Relaxed structures: β-Al0.25In0.5Ga1.25O3/β-Al0.25Ga1.75O3 on β-Al0.75In0.5Ga0.75O3(010)

Each layer is strained to the substrate's lattice, and an alloy is one ordered cell. In a superlattice, the layers' middles were held while the interfaces relaxed.

A superlattice of the two layers (Al8Ga41In7O84), relaxed in r2SCAN:
140
Lattice="5.843 0 0 -2.7852 12.1345 0 0 0 21.4299" pbc="T T T"
Al 3.002 4.081 0.028
In 0 8 0.007
Ga 1.414 1.926 1.439
O 4.355 0.097 1.456
O 1.655 3.942 1.471
O 4.181 4.085 1.504
Ga 0.008 4.879 1.486
Ga 2.972 7.053 1.503
Ga 1.692 10.273 1.464
O -1.252 12.129 1.474
O -1.316 8.017 1.623
O 1.48 8.189 1.572
Ga 4.412 1.126 2.978
O 0.195 2.013 2.962
O 2.843 2.171 2.985
Al 3.028 4.117 3.006
O 0.101 5.981 2.963
O 2.903 5.997 3.001
Ga 0.015 7.966 3.018
O 0.244 10.031 2.975
O 2.88 10.222 2.98
Ga -1.324 11.064 2.975
O 4.336 0.057 4.48
Ga 1.431 1.955 4.48
O 1.668 3.98 4.48
O 4.21 4.113 4.48
Ga 0.03 4.931 4.48
Ga 2.998 7.106 4.48
O -1.229 8.009 4.48
O 1.43 8.156 4.48
Ga 1.649 10.212 4.48
O -1.261 12.124 4.48
Ga 4.411 1.125 5.973
O 0.191 2.012 5.973
O 2.848 2.179 5.973
Al 3.037 4.146 5.973
O 0.108 6.001 5.973
O 2.931 6.033 5.973
Ga 0.009 7.959 5.973
O 0.236 10.018 5.973
O 2.882 10.175 5.973
Ga -1.337 11.054 5.973
O 4.213 4.108 7.442
O -1.237 8.002 7.446
O 4.343 0.076 7.481
Ga 1.419 1.926 7.495
O 1.661 3.968 7.466
Ga 0.027 4.944 7.476
Ga 2.994 7.092 7.476
O 1.435 8.163 7.461
Ga 1.657 10.243 7.481
O -1.257 12.116 7.471
Al 3.017 4.095 8.899
Ga 0.021 8.005 8.911
Ga 4.413 1.127 8.996
O 0.229 1.935 9.04
O 2.825 2.135 8.997
O 0.126 6.025 8.972
O 2.909 6.009 8.978
O 0.243 10.05 8.962
O 2.886 10.222 8.983
Ga -1.326 11.082 8.994
O 4.274 4.051 10.277
O -1.268 8.059 10.333
O 1.587 3.851 10.358
Ga 0.043 4.899 10.427
Ga 2.997 7.153 10.425
O 1.476 8.227 10.383
O 1.518 0.018 10.494
O 4.349 0.074 10.503
Al 1.401 1.886 10.521
Ga 1.693 10.276 10.507
Ga 4.407 1.086 12.043
O 0.225 1.91 12.041
O 2.74 1.964 12.015
In 3.022 4.124 11.965
O 0.107 5.833 12.028
O 2.925 6.248 12.038
In 0.028 7.988 11.974
O 0.296 10.172 12.022
O 2.917 10.241 12.039
Ga -1.308 11.143 12.041
O 1.494 0.002 13.593
O 4.359 0.094 13.593
Al 1.348 1.844 13.605
O 1.53 3.768 13.576
O 4.343 3.945 13.573
Ga 0.048 4.87 13.599
Ga 3 7.221 13.6
O -1.295 8.134 13.574
O 1.51 8.303 13.576
Ga 1.729 10.316 13.597
Ga 4.389 1.077 15.157
O 0.217 1.861 15.157
O 2.72 1.929 15.157
In 2.985 4.08 15.157
O 0.134 5.873 15.157
O 2.916 6.221 15.157
In 0.05 8.04 15.157
O 0.308 10.207 15.157
O 2.912 10.274 15.157
Ga -1.305 11.149 15.157
O 4.358 0.102 16.726
Al 1.335 1.821 16.726
O 1.507 3.76 16.726
O 4.347 3.958 16.726
Ga 0.043 4.89 16.726
Ga 3 7.205 16.726
O -1.304 8.129 16.726
O 1.525 8.308 16.726
Ga 1.737 10.337 16.726
O -1.296 12.124 16.726
Ga 4.405 1.08 18.286
O 0.219 1.91 18.288
O 2.731 1.947 18.297
In 3.011 4.094 18.339
O 0.078 5.821 18.317
O 2.88 6.204 18.265
In 0.037 7.994 18.309
O 0.306 10.183 18.296
O 2.918 10.278 18.281
Ga -1.295 11.144 18.288
O 1.518 0.029 19.834
O 4.359 0.091 19.836
Al 1.393 1.884 19.818
Ga 1.728 10.298 19.826
Ga 0.019 4.828 19.892
Ga 2.971 7.108 19.876
O -1.353 8.082 19.86
O 1.515 8.257 19.864
O 1.582 3.823 19.963
O 4.233 4.024 20.051
O 0.227 1.932 21.308
Ga 4.409 1.13 21.357
O 2.816 2.126 21.357
O 0.102 5.884 21.381
O 2.898 6.021 21.379
O 0.294 10.166 21.38
O 2.916 10.235 21.371
Ga -1.313 11.135 21.359
